Relaxed structures from a DFT study of a Si dangling bond (backed by three O) near the interface of SiO2 on Si(001) (model 3)

They can include metastable forms and reference structures, such as a clean host or a free molecule. Learned potentials proposed many of the starting structures, and made any amorphous part.

A reaction's end (FH6O69Si133, net moment 1 μB), relaxed in r2SCAN:
209
Lattice="10.8886 0 0 0 10.8886 0 0.5359 0.1607 30.0152" pbc="T T T"
O 2.816 8.203 0.142
O 8.321 2.715 0.25
Si 4.412 4.114 0.62
Si 1.662 7.108 0.597
Si 3.94 9.322 0.618
Si 1.3 1.311 0.721
Si 9.15 9.11 0.745
Si 7.251 1.573 0.779
Si 9.426 3.789 0.845
Si 7.459 7.388 0.766
Si 2.824 5.414 1.836
Si 5.581 8.217 1.94
Si 2.84 0.046 1.965
Si 8.32 5.531 1.979
Si 0.099 8.213 1.968
Si 5.681 2.785 2.059
Si 8.304 10.853 2.098
Si 0.042 2.628 2.179
Si 4.233 1.396 3.329
Si 1.494 4.096 3.319
Si 4.224 6.767 3.257
Si 1.464 9.577 3.343
Si 6.984 4.174 3.408
Si 9.72 6.8 3.38
Si 6.845 9.572 3.409
Si 9.633 1.274 3.523
Si 2.857 8.16 4.633
Si 2.859 2.747 4.693
Si 0.168 5.441 4.737
Si 5.557 5.478 4.726
Si 8.283 8.175 4.694
Si 5.537 0.049 4.766
Si 8.295 2.745 4.764
Si 0.15 10.853 4.816
Si 1.507 1.383 6.093
Si 6.918 1.4 6.115
Si 4.21 4.102 6.08
Si 9.686 4.083 6.101
Si 1.524 6.823 6.067
Si 6.932 6.831 6.084
Si 4.178 9.524 6.063
Si 9.634 9.503 6.113
Si 8.3 5.448 7.431
Si 0.133 8.151 7.439
Si 5.561 8.192 7.439
Si 2.841 10.89 7.442
Si 0.142 2.722 7.468
Si 5.563 2.755 7.459
Si 2.863 5.465 7.451
Si 8.289 10.905 7.455
Si 4.2 1.378 8.787
Si 9.654 1.366 8.833
Si 1.507 4.087 8.81
Si 6.945 4.101 8.815
Si 4.222 6.826 8.826
Si 9.669 6.79 8.797
Si 1.473 9.53 8.803
Si 6.912 9.555 8.811
Si 8.287 8.157 10.122
Si 2.871 2.732 10.173
Si 8.289 2.737 10.195
Si 11.025 5.428 10.16
Si 5.595 5.46 10.179
Si 2.84 8.19 10.178
Si 5.545 10.936 10.158
Si 11.016 10.881 10.182
Si 1.515 1.359 11.523
Si 6.875 1.402 11.548
Si 4.244 4.092 11.541
Si 1.499 6.776 11.52
Si 6.962 6.819 11.537
Si 9.621 9.498 11.496
Si 4.189 9.592 11.527
Si 9.675 4.092 11.551
Si 10.956 8.088 12.833
Si 5.579 8.227 12.82
Si 8.21 10.845 12.812
Si 11.055 2.711 12.869
Si 2.904 5.454 12.896
Si 8.32 5.457 12.926
Si 5.562 2.777 12.99
Si 2.848 10.928 12.953
Si 9.592 1.314 14.075
Si 1.427 9.436 14.13
Si 1.56 4.058 14.236
Si 4.279 6.894 14.207
Si 6.968 4.16 14.349
Si 9.661 6.794 14.339
Si 6.886 9.529 14.263
Si 4.201 1.414 14.387
Si 10.881 10.752 15.389
Si 8.376 2.678 15.542
Si 2.813 8.178 15.523
Si 11.098 5.391 15.602
Si 5.763 5.76 15.653
Si 8.263 8.2 15.651
Si 5.58 10.907 15.684
Si 3.044 2.975 15.766
O 1.067 0.893 16.082
Si 10.11 3.644 16.797
Si 7.262 1.155 16.939
Si 4.214 4.633 16.87
Si 1.789 6.567 16.895
Si 4 9.633 16.895
Si 9.404 9.764 16.919
Si 0.822 1.999 17.241
O 2.336 2.601 17.259
Si 6.912 7.129 17.256
O 3.011 5.613 17.431
O 8.344 10.912 17.448
H 3.09 10.562 17.622
O 5.009 4.012 18.147
O 6.745 1.997 18.24
H 9.705 4.017 18.165
O 1.074 7.22 18.205
O 9.987 9.001 18.253
Si 5.371 8.524 18.384
O 11.193 1.174 18.536
Si 6.298 3.407 18.897
O 7.545 4.455 18.925
O 9.56 6.435 18.945
Si 10.616 7.676 18.959
Si 7.983 6.022 19.132
O 5.993 9.791 19.251
O 4.747 7.495 19.513
Si 10.913 1.203 20.125
O 5.815 3.126 20.397
O 9.322 1.121 20.485
O 11.044 8.107 20.459
O 0.654 2.581 20.652
O 7.727 6.335 20.721
Si 5.659 10.356 20.74
O 4.699 0.761 20.783
O 0.712 10.755 20.755
O 3.242 2.869 21.09
Si 4.539 7.625 21.122
Si 4.733 2.307 21.266
O 1.573 4.895 21.434
Si 10.957 9.415 21.407
O 7.052 10.811 21.398
O 3.018 7.2 21.466
O 4.896 9.159 21.536
Si 8.605 0.215 21.635
Si 1.761 3.278 21.601
O 9.384 9.687 21.694
O 5.507 6.641 21.953
Si 7.01 6.099 22.163
Si 2.333 6.009 22.328
O 7.014 4.54 22.621
O 5.264 2.494 22.785
O 0.834 9.137 22.798
O 8.756 0.976 23.044
O 1.47 2.837 23.121
O 3.5 5.215 23.109
O 1.354 6.649 23.439
O 7.683 6.963 23.36
H 2.065 2.261 23.615
Si 6.239 3.498 23.606
Si 0.666 8.012 23.943
O 10.012 7.717 24.21
Si 8.124 1.219 24.503
O 7.255 2.582 24.468
F 3.186 1.128 24.619
Si 3.952 5.124 24.645
O 5.379 4.374 24.659
Si 8.575 7.208 24.686
O 7.221 10.815 24.926
H 2.935 0.413 25.19
O 4.103 6.616 25.26
O 1.323 8.547 25.314
O 2.811 4.283 25.397
O 9.366 1.428 25.517
O 8.721 5.81 25.507
O 7.976 8.366 25.66
O 5.462 8.863 25.729
Si 6.919 9.568 25.924
O 0.792 2.687 26.154
Si 4.582 7.664 26.39
Si 2.118 9.376 26.442
Si 10.19 2.244 26.634
Si 2.066 3.571 26.617
O 9.378 3.611 26.975
Si 8.983 5.188 26.98
O 3.276 8.399 27.042
O 3.13 2.597 27.352
O 5.314 4.136 27.413
O 6.972 10.18 27.431
O 5.418 6.822 27.503
O 1.633 4.748 27.633
O 1.112 9.967 27.559
O 5.394 1.428 27.724
O 10.2 6.033 27.672
O 7.621 5.357 27.829
O 10.374 1.203 27.875
Si 4.589 2.803 28.006
Si 6.035 5.434 28.086
Si 6.173 0.223 28.489
Si 0.579 5.531 28.56
Si 11.035 10.789 28.583
O 9.935 9.757 29.184
O 1.377 6.743 29.278
H 7.712 7.304 29.348
O 5.112 10.178 29.288
O 7.217 0.927 29.493
O 4.453 3.092 29.597
O 10.889 4.482 29.634
O 5.764 5.362 29.691
H 2.359 2.427 29.756
O 0.986 0.356 29.879

A reaction's end (FH6O69Si133, net moment 1 μB), relaxed in r2SCAN:
209
Lattice="10.8886 0 0 0 10.8886 0 0.5359 0.1607 30.0152" pbc="T T T"
O 2.815 8.191 0.149
O 8.324 2.703 0.238
Si 4.405 4.106 0.635
Si 1.661 7.099 0.604
Si 3.936 9.313 0.622
Si 1.295 1.285 0.715
Si 9.146 9.099 0.745
Si 7.252 1.561 0.766
Si 9.439 3.772 0.825
Si 7.457 7.377 0.765
Si 2.822 5.409 1.847
Si 5.581 8.208 1.94
Si 2.838 0.033 1.97
Si 8.33 5.517 1.963
Si 0.096 8.206 1.969
Si 5.682 2.77 2.055
Si 8.302 10.845 2.094
Si 0.046 2.614 2.172
Si 4.234 1.385 3.329
Si 1.491 4.084 3.319
Si 4.225 6.762 3.261
Si 1.461 9.567 3.346
Si 6.99 4.164 3.397
Si 9.719 6.789 3.376
Si 6.844 9.564 3.407
Si 9.632 1.265 3.518
Si 2.857 8.152 4.636
Si 2.86 2.738 4.692
Si 0.167 5.431 4.736
Si 5.562 5.469 4.721
Si 8.283 8.166 4.689
Si 5.537 0.04 4.766
Si 8.296 2.738 4.76
Si 0.148 10.846 4.815
Si 1.506 1.375 6.092
Si 6.918 1.393 6.112
Si 4.213 4.095 6.076
Si 9.685 4.075 6.1
Si 1.524 6.814 6.066
Si 6.933 6.823 6.082
Si 4.178 9.517 6.064
Si 9.633 9.495 6.11
Si 8.3 5.442 7.429
Si 2.865 5.457 7.448
Si 0.133 8.144 7.437
Si 5.562 8.185 7.438
Si 2.841 10.884 7.442
Si 0.143 2.716 7.467
Si 5.564 2.748 7.457
Si 8.289 10.898 7.453
Si 4.201 1.373 8.786
Si 9.654 1.36 8.831
Si 1.508 4.082 8.808
Si 6.945 4.095 8.813
Si 4.222 6.82 8.824
Si 9.669 6.784 8.796
Si 1.473 9.524 8.802
Si 6.912 9.55 8.81
Si 8.288 8.152 10.121
Si 2.872 2.727 10.172
Si 8.29 2.732 10.193
Si 11.026 5.423 10.158
Si 5.596 5.455 10.177
Si 2.841 8.185 10.175
Si 5.546 10.931 10.157
Si 11.017 10.876 10.18
Si 1.515 1.354 11.521
Si 6.876 1.398 11.547
Si 4.245 4.088 11.54
Si 9.676 4.088 11.549
Si 1.5 6.772 11.519
Si 6.962 6.815 11.535
Si 9.622 9.495 11.495
Si 4.189 9.588 11.525
Si 10.958 8.087 12.832
Si 5.579 8.222 12.818
Si 8.212 10.843 12.811
Si 11.057 2.708 12.866
Si 2.906 5.451 12.894
Si 8.321 5.454 12.924
Si 5.563 2.774 12.99
Si 2.849 10.925 12.951
Si 9.594 1.312 14.073
Si 1.428 9.434 14.13
Si 1.562 4.056 14.233
Si 4.279 6.892 14.208
Si 6.968 4.16 14.35
Si 9.662 6.792 14.336
Si 6.885 9.526 14.26
Si 4.201 1.411 14.386
Si 10.883 10.751 15.389
Si 8.377 2.676 15.54
Si 2.813 8.176 15.524
Si 11.1 5.39 15.597
Si 8.262 8.197 15.646
Si 5.763 5.761 15.657
Si 5.579 10.903 15.683
Si 3.046 2.975 15.763
O 1.068 0.885 16.095
Si 10.111 3.644 16.791
Si 7.263 1.152 16.934
Si 4.216 4.631 16.873
Si 1.79 6.564 16.895
Si 3.998 9.632 16.897
Si 9.402 9.761 16.912
Si 0.823 2.004 17.241
O 2.338 2.604 17.256
Si 6.909 7.136 17.258
O 3.012 5.611 17.433
O 8.346 10.91 17.445
H 3.087 10.565 17.618
O 6.746 1.994 18.235
O 5.009 4.007 18.152
H 9.712 4.019 18.16
O 1.073 7.213 18.205
O 9.988 8.998 18.242
Si 5.376 8.54 18.391
O 11.195 1.201 18.549
Si 6.307 3.407 18.892
O 7.553 4.455 18.905
O 9.556 6.434 18.945
Si 10.613 7.674 18.954
Si 7.979 6.022 19.127
O 5.99 9.821 19.245
O 4.775 7.515 19.538
Si 10.92 1.222 20.138
O 5.846 3.13 20.4
O 9.331 1.162 20.506
O 11.034 8.11 20.453
O 0.669 2.592 20.677
O 7.714 6.32 20.717
Si 5.656 10.399 20.729
O 0.702 10.758 20.748
O 4.674 0.791 20.764
O 3.257 2.952 21.025
Si 4.566 7.665 21.144
Si 4.722 2.339 21.243
O 1.595 4.958 21.399
Si 10.937 9.421 21.396
O 7.043 10.88 21.379
O 3.042 7.257 21.491
O 4.92 9.201 21.544
Si 8.601 0.241 21.637
Si 1.781 3.339 21.57
O 9.36 9.7 21.664
O 5.524 6.685 21.993
Si 7.019 6.107 22.173
Si 2.337 6.061 22.321
O 6.991 4.55 22.638
O 5.216 2.517 22.778
O 0.804 9.138 22.786
O 8.752 0.964 23.066
O 1.509 2.83 23.076
O 3.483 5.234 23.113
O 1.354 6.673 23.443
O 7.742 6.957 23.351
Si 6.211 3.497 23.605
H 1.986 3.213 23.82
Si 0.681 8.044 23.962
H 0.707 0.526 24.234
O 10.04 7.734 24.288
Si 8.088 1.202 24.512
O 7.214 2.562 24.457
O 5.35 4.365 24.669
Si 3.923 5.109 24.653
Si 8.592 7.208 24.705
O 7.181 10.794 24.916
O 2.756 4.188 25.31
O 4.032 6.563 25.338
O 1.39 8.604 25.286
O 8.72 5.803 25.519
O 9.305 1.424 25.553
O 7.956 8.357 25.664
O 5.441 8.809 25.72
Si 6.881 9.546 25.917
F 2.887 10.644 25.855
O 0.753 2.693 26.162
Si 4.547 7.647 26.426
Si 2.138 9.395 26.462
Si 2.037 3.56 26.615
Si 10.157 2.23 26.655
O 9.356 3.604 27
Si 8.97 5.183 26.996
O 3.258 8.392 27.075
O 3.114 2.615 27.354
O 5.292 4.143 27.423
O 6.929 10.17 27.419
O 5.401 6.823 27.538
O 1.635 4.789 27.578
O 1.097 9.947 27.555
O 5.381 1.44 27.737
O 10.184 6.028 27.693
O 7.605 5.357 27.837
O 10.367 1.189 27.888
Si 4.571 2.808 28.017
Si 6.022 5.434 28.105
Si 6.153 0.22 28.486
Si 0.581 5.525 28.553
Si 11.032 10.764 28.579
O 9.925 9.739 29.183
O 1.377 6.726 29.288
H 7.706 7.303 29.346
O 5.096 10.182 29.295
O 7.216 0.912 29.483
O 4.427 3.098 29.607
O 10.917 4.44 29.608
H 2.35 2.392 29.742
O 5.765 5.351 29.711
O 0.978 0.326 29.884

A reaction's end (FH6O69Si133, net moment 1 μB), relaxed in r2SCAN:
209
Lattice="10.8886 0 0 0 10.8886 0 0.5359 0.1607 30.0152" pbc="T T T"
O 8.322 2.696 0.242
O 2.809 8.178 0.164
Si 4.398 4.107 0.633
Si 1.664 7.084 0.642
Si 3.933 9.304 0.625
Si 1.294 1.281 0.714
Si 9.153 9.095 0.734
Si 7.248 1.556 0.767
Si 9.444 3.76 0.824
Si 7.461 7.374 0.76
Si 2.828 5.399 1.869
Si 5.584 8.201 1.939
Si 2.837 0.029 1.968
Si 8.336 5.513 1.956
Si 0.094 8.207 1.98
Si 5.68 2.77 2.051
Si 8.305 10.838 2.088
Si 0.05 2.608 2.177
Si 4.233 1.383 3.326
Si 1.49 4.077 3.33
Si 4.232 6.759 3.269
Si 6.992 4.161 3.392
Si 9.716 6.785 3.378
Si 1.463 9.567 3.351
Si 6.847 9.56 3.404
Si 9.633 1.259 3.517
Si 2.859 8.15 4.638
Si 2.861 2.731 4.696
Si 0.166 5.429 4.739
Si 5.569 5.464 4.724
Si 8.282 8.162 4.691
Si 5.539 0.038 4.761
Si 8.297 2.734 4.756
Si 0.149 10.844 4.819
Si 1.507 1.372 6.095
Si 6.92 1.39 6.109
Si 4.216 4.091 6.076
Si 9.684 4.072 6.1
Si 1.525 6.812 6.067
Si 6.935 6.82 6.086
Si 4.181 9.516 6.063
Si 9.634 9.491 6.111
Si 8.302 5.439 7.431
Si 2.868 5.454 7.447
Si 0.134 8.141 7.437
Si 5.563 8.183 7.438
Si 2.843 10.881 7.442
Si 0.143 2.714 7.467
Si 5.567 2.744 7.456
Si 8.29 10.896 7.451
Si 4.203 1.371 8.786
Si 9.655 1.358 8.83
Si 1.51 4.08 8.807
Si 6.946 4.092 8.813
Si 4.223 6.818 8.823
Si 9.671 6.782 8.796
Si 1.475 9.521 8.801
Si 6.914 9.548 8.809
Si 8.289 8.15 10.119
Si 2.873 2.725 10.17
Si 8.291 2.729 10.192
Si 11.028 5.422 10.158
Si 5.597 5.453 10.175
Si 2.842 8.182 10.174
Si 5.548 10.929 10.157
Si 11.018 10.874 10.178
Si 1.517 1.352 11.519
Si 6.879 1.396 11.547
Si 4.246 4.086 11.538
Si 9.677 4.085 11.546
Si 1.502 6.771 11.517
Si 6.963 6.813 11.533
Si 9.624 9.493 11.493
Si 4.19 9.585 11.523
Si 10.96 8.087 12.83
Si 5.579 8.22 12.815
Si 8.215 10.841 12.811
Si 11.058 2.706 12.863
Si 2.908 5.45 12.891
Si 8.323 5.451 12.921
Si 2.851 10.923 12.949
Si 5.564 2.772 12.988
Si 9.598 1.311 14.072
Si 1.43 9.434 14.129
Si 1.563 4.055 14.227
Si 4.28 6.891 14.206
Si 6.969 4.159 14.346
Si 9.664 6.791 14.33
Si 6.885 9.524 14.256
Si 4.203 1.408 14.384
Si 10.884 10.75 15.389
Si 8.376 2.674 15.536
Si 2.815 8.175 15.523
Si 11.102 5.391 15.59
Si 8.261 8.193 15.64
Si 5.765 5.761 15.653
Si 5.58 10.899 15.682
Si 3.049 2.976 15.756
O 1.067 0.876 16.109
Si 10.11 3.647 16.782
Si 7.265 1.148 16.93
Si 4.219 4.63 16.867
Si 1.792 6.561 16.891
Si 4 9.628 16.899
Si 9.402 9.755 16.904
Si 0.823 2.013 17.237
O 2.339 2.61 17.249
Si 6.911 7.136 17.254
O 3.014 5.608 17.43
O 8.349 10.907 17.442
H 3.09 10.562 17.62
O 5.009 4.002 18.145
O 6.748 1.989 18.232
H 9.717 4.02 18.153
O 1.073 7.205 18.203
O 9.99 8.992 18.234
Si 5.383 8.538 18.392
O 11.196 1.239 18.561
Si 6.309 3.404 18.884
O 7.555 4.452 18.894
O 9.554 6.427 18.937
Si 10.61 7.667 18.946
Si 7.977 6.019 19.122
O 5.992 9.824 19.243
O 4.795 7.509 19.542
Si 10.905 1.223 20.143
O 5.85 3.132 20.393
O 11.025 8.099 20.448
O 9.316 1.174 20.503
O 4.659 0.797 20.745
O 0.662 2.57 20.737
O 7.71 6.313 20.713
Si 5.645 10.407 20.722
O 0.679 10.75 20.732
O 3.258 2.957 21.002
Si 4.575 7.67 21.147
Si 4.725 2.341 21.232
O 1.584 4.954 21.415
Si 10.907 9.415 21.381
O 7.022 10.908 21.379
O 3.047 7.254 21.474
O 4.912 9.209 21.538
Si 8.584 0.245 21.627
Si 1.796 3.344 21.566
O 9.325 9.694 21.621
O 5.536 6.704 22.011
Si 7.029 6.112 22.177
Si 2.332 6.077 22.318
O 6.985 4.554 22.642
O 5.205 2.525 22.767
O 0.753 9.156 22.779
O 8.757 0.947 23.064
O 1.599 2.845 23.109
O 3.472 5.247 23.114
O 7.782 6.952 23.343
O 1.328 6.69 23.414
Si 6.203 3.497 23.602
H 2.017 1.362 23.834
H 1.955 3.394 23.825
Si 0.683 8.07 23.961
F 2.378 0.674 24.367
O 7.21 2.556 24.442
O 10.055 7.751 24.358
Si 8.086 1.195 24.508
O 5.337 4.361 24.667
Si 3.919 5.12 24.654
Si 8.596 7.21 24.721
O 7.174 10.793 24.915
O 1.476 8.66 25.226
O 2.732 4.207 25.3
O 4.022 6.573 25.335
O 9.309 1.421 25.54
O 8.715 5.804 25.535
O 7.921 8.351 25.661
O 5.406 8.838 25.737
Si 6.859 9.55 25.919
O 0.735 2.715 26.152
Si 4.525 7.661 26.431
Si 2.027 3.565 26.61
Si 10.149 2.228 26.651
Si 1.649 8.614 26.843
O 9.334 3.594 26.997
Si 8.956 5.173 27.009
O 3.245 8.367 27.123
O 3.105 2.62 27.343
O 5.278 4.145 27.42
O 6.926 10.177 27.419
O 5.412 6.826 27.516
O 1.13 10.014 27.517
O 1.635 4.799 27.575
O 5.367 1.438 27.744
O 10.165 6.009 27.725
O 7.593 5.344 27.848
O 10.36 1.196 27.889
Si 4.559 2.809 28.015
Si 6.008 5.438 28.1
Si 6.143 0.219 28.489
Si 0.577 5.512 28.564
Si 11.039 10.77 28.568
O 9.941 9.725 29.17
O 1.371 6.693 29.338
H 7.704 7.299 29.343
O 5.097 10.171 29.3
O 7.207 0.912 29.485
O 4.413 3.102 29.605
O 10.927 4.404 29.602
H 2.348 2.387 29.739
O 5.741 5.361 29.706
O 0.964 0.33 29.889

A reaction's end (FH6O69Si133, net moment 1 μB), relaxed in r2SCAN:
209
Lattice="10.8886 0 0 0 10.8886 0 0.5359 0.1607 30.0152" pbc="T T T"
O 2.813 8.187 0.146
O 8.323 2.696 0.238
Si 4.404 4.103 0.634
Si 1.66 7.093 0.601
Si 3.934 9.309 0.621
Si 1.293 1.28 0.715
Si 9.142 9.093 0.747
Si 7.251 1.555 0.767
Si 9.438 3.766 0.825
Si 7.455 7.372 0.766
Si 2.821 5.405 1.847
Si 5.579 8.204 1.939
Si 2.836 0.028 1.968
Si 8.328 5.512 1.963
Si 0.095 8.201 1.967
Si 5.681 2.765 2.054
Si 8.301 10.84 2.097
Si 0.046 2.611 2.172
Si 4.232 1.381 3.328
Si 1.491 4.08 3.32
Si 4.224 6.758 3.261
Si 1.46 9.562 3.345
Si 6.989 4.158 3.397
Si 9.718 6.784 3.375
Si 6.842 9.56 3.408
Si 9.633 1.261 3.518
Si 2.856 8.148 4.636
Si 2.86 2.733 4.691
Si 0.166 5.427 4.736
Si 5.562 5.464 4.72
Si 8.282 8.162 4.689
Si 5.535 0.036 4.766
Si 8.296 2.733 4.76
Si 0.149 10.842 4.815
Si 1.507 1.371 6.091
Si 6.918 1.388 6.112
Si 4.213 4.09 6.075
Si 9.684 4.071 6.1
Si 1.523 6.81 6.066
Si 6.932 6.819 6.082
Si 4.177 9.513 6.064
Si 9.633 9.49 6.11
Si 8.3 5.438 7.429
Si 2.866 5.453 7.448
Si 0.133 8.14 7.437
Si 5.562 8.181 7.437
Si 2.841 10.88 7.442
Si 0.143 2.712 7.466
Si 5.565 2.744 7.457
Si 8.289 10.894 7.452
Si 4.201 1.37 8.786
Si 9.654 1.357 8.831
Si 1.508 4.078 8.808
Si 6.945 4.092 8.813
Si 4.222 6.816 8.824
Si 9.669 6.781 8.796
Si 1.473 9.521 8.802
Si 6.912 9.546 8.809
Si 8.288 8.149 10.121
Si 2.872 2.724 10.172
Si 8.29 2.729 10.193
Si 11.027 5.42 10.158
Si 5.596 5.452 10.177
Si 2.841 8.182 10.175
Si 5.547 10.928 10.157
Si 11.017 10.873 10.181
Si 1.515 1.352 11.521
Si 6.877 1.395 11.548
Si 4.245 4.085 11.54
Si 9.676 4.085 11.549
Si 1.5 6.769 11.518
Si 6.962 6.812 11.536
Si 9.622 9.492 11.495
Si 4.189 9.585 11.525
Si 10.959 8.084 12.832
Si 5.579 8.22 12.819
Si 8.213 10.841 12.812
Si 11.057 2.706 12.867
Si 2.907 5.449 12.894
Si 8.322 5.451 12.924
Si 5.563 2.771 12.99
Si 2.85 10.922 12.952
Si 9.594 1.311 14.074
Si 1.429 9.432 14.13
Si 1.562 4.054 14.233
Si 4.279 6.89 14.208
Si 6.969 4.158 14.349
Si 9.663 6.79 14.335
Si 6.885 9.524 14.26
Si 4.202 1.409 14.386
Si 10.883 10.749 15.389
Si 8.376 2.674 15.541
Si 2.813 8.174 15.524
Si 11.101 5.389 15.597
Si 8.264 8.195 15.646
Si 5.764 5.759 15.655
Si 5.58 10.902 15.684
Si 3.047 2.974 15.763
O 1.068 0.885 16.092
Si 10.111 3.644 16.79
Si 7.264 1.15 16.937
Si 4.218 4.63 16.871
Si 1.79 6.562 16.896
Si 4 9.629 16.897
Si 9.404 9.759 16.913
Si 0.823 2.004 17.239
O 2.338 2.603 17.255
Si 6.913 7.132 17.257
O 3.014 5.609 17.433
O 8.347 10.908 17.446
H 3.09 10.561 17.621
O 5.011 4.005 18.148
O 6.748 1.992 18.239
H 9.714 4.019 18.16
O 1.075 7.211 18.207
O 9.99 8.996 18.244
Si 5.38 8.535 18.389
O 11.194 1.201 18.546
Si 6.307 3.405 18.893
O 7.554 4.453 18.906
O 9.559 6.433 18.949
Si 10.616 7.673 18.957
Si 7.981 6.02 19.129
O 5.993 9.818 19.239
O 4.781 7.511 19.537
Si 10.918 1.226 20.135
O 5.841 3.135 20.4
O 9.329 1.167 20.501
O 11.04 8.111 20.456
O 4.674 0.794 20.746
O 0.669 2.596 20.671
O 7.715 6.317 20.719
Si 5.655 10.402 20.72
O 0.699 10.762 20.747
O 3.255 2.952 21.036
Si 4.57 7.666 21.143
Si 4.721 2.337 21.243
O 1.593 4.961 21.402
Si 10.932 9.425 21.394
O 7.039 10.888 21.373
O 3.044 7.258 21.488
O 4.92 9.203 21.538
Si 8.597 0.243 21.628
Si 1.776 3.34 21.573
O 9.352 9.7 21.647
O 5.526 6.687 21.995
Si 7.02 6.106 22.175
Si 2.339 6.064 22.32
O 6.992 4.548 22.641
O 5.225 2.507 22.776
O 0.786 9.156 22.794
H 2.93 0.318 23.071
O 8.754 0.957 23.061
O 1.488 2.831 23.076
O 3.482 5.234 23.113
O 1.359 6.686 23.44
O 7.743 6.955 23.352
Si 6.215 3.491 23.605
H 1.971 3.207 23.821
Si 0.679 8.052 23.962
O 10.042 7.727 24.294
Si 8.095 1.196 24.508
O 7.222 2.558 24.457
O 5.348 4.354 24.668
Si 3.924 5.103 24.652
Si 8.592 7.203 24.707
O 7.185 10.79 24.916
O 2.753 4.185 25.309
O 4.035 6.557 25.338
O 1.387 8.619 25.284
O 9.32 1.412 25.541
O 8.717 5.796 25.518
O 7.957 8.352 25.666
O 5.441 8.806 25.717
Si 6.882 9.542 25.916
F 2.875 10.654 25.876
O 0.758 2.68 26.16
Si 4.55 7.643 26.424
Si 2.137 9.392 26.47
Si 10.161 2.221 26.649
Si 2.039 3.551 26.613
O 9.357 3.595 26.992
Si 8.97 5.174 26.993
O 3.259 8.387 27.072
O 3.119 2.608 27.349
O 5.293 4.14 27.422
O 6.929 10.165 27.419
O 5.405 6.82 27.536
O 1.635 4.776 27.58
O 1.093 9.933 27.566
O 5.385 1.437 27.738
O 10.186 6.018 27.689
O 7.608 5.349 27.837
O 10.366 1.18 27.884
Si 4.573 2.804 28.016
Si 6.024 5.43 28.104
Si 6.154 0.215 28.486
Si 0.581 5.517 28.551
Si 11.026 10.757 28.583
O 9.916 9.735 29.185
O 1.377 6.719 29.285
H 7.705 7.299 29.347
O 5.095 10.177 29.294
O 7.217 0.903 29.485
O 4.424 3.096 29.605
O 10.914 4.435 29.608
H 2.348 2.383 29.736
O 5.765 5.347 29.71
O 0.969 0.322 29.888
